Computed properties of K3RbBeSb2 (R3m)

This crystal was derived from Rb4BeP2 (R-3m; itself a constructed crystal) by replacing 75% of the Rb by K in an ordered pattern, then replacing P by Sb.

r2SCAN: meta-GGA DFT (our DFT code), gave the structure
HSE06: hybrid DFT (VASP), at the r2SCAN geometry
PBEsol: plane-wave DFT (our DFT code), relaxed for itself

Computing times, on virtual CPUs of a shared AMD EPYC server
Method | k-points | One run
r2SCAN (our DFT code) | 5×5×5 | 66 s on 1 CPU
PBEsol (our DFT code) | 5×5×5 | 32 s on 1 CPU
r2SCAN+D3(BJ) (our DFT code) | 5×5×5 | 32 s on 1 CPU
mTASK (VASP) | 5×5×5 | not given
r2SCAN0 (VASP) | 3×3×3 | not given
HSE06 (VASP) | 3×3×3 | not given
One run is the wall time to compute the 7-atom cell from scratch, at fixed geometry with those k-points, plus any analysis of its bands, orbitals and charges, which differs between methods.

Spin-orbit coupling is left out of the properties listed below, though the crystal holds Sb.

{"space_group": "R3m (No. 160, hexagonal axes)", "abc_angstrom": [6.03, 6.03, 27.812], "angles": [90, 90, 120], "sites": [["Be", "3a", 0, 0, 0.002], ["Sb", "3a", 0, 0, 0.9201], ["Sb", "3a", 0, 0, 0.0835], ["K", "3a", 0, 0, 0.7919], ["K", "3a", 0, 0, 0.2088], ["K", "3a", 0, 0, 0.6241], ["Rb", "3a", 0, 0, 0.3696]]}

At 0 K, r2SCAN finds no imaginary vibration at the zone centre.

Property | r2SCAN | HSE06 | PBEsol
Band gap (eV) | 1.47 | 1.62 | 1.06
Formation energy (eV/atom) | −0.495 | n/a | −0.327
Volume per atom (Å³) | 41.70 | n/a | 40.31
Mean static permittivity | 7.7 | n/a | n/a
Bulk modulus (GPa) | n/a | n/a | 14
Harmonic-mean electron mass (m_e) | 0.280 | n/a | 0.252

In r2SCAN the gap is nearly direct; the valence edge is mainly Sb p; the conduction edge is mainly K s and Sb s. mTASK in the program VASP disagrees on the harmonic-mean electron mass, giving 1.270 m_e. r2SCAN0 typically makes a semiconductor's gap 0.7 eV too wide. The hybrid r2SCAN0 in the program VASP disagrees on the band gap, giving 2.47 eV.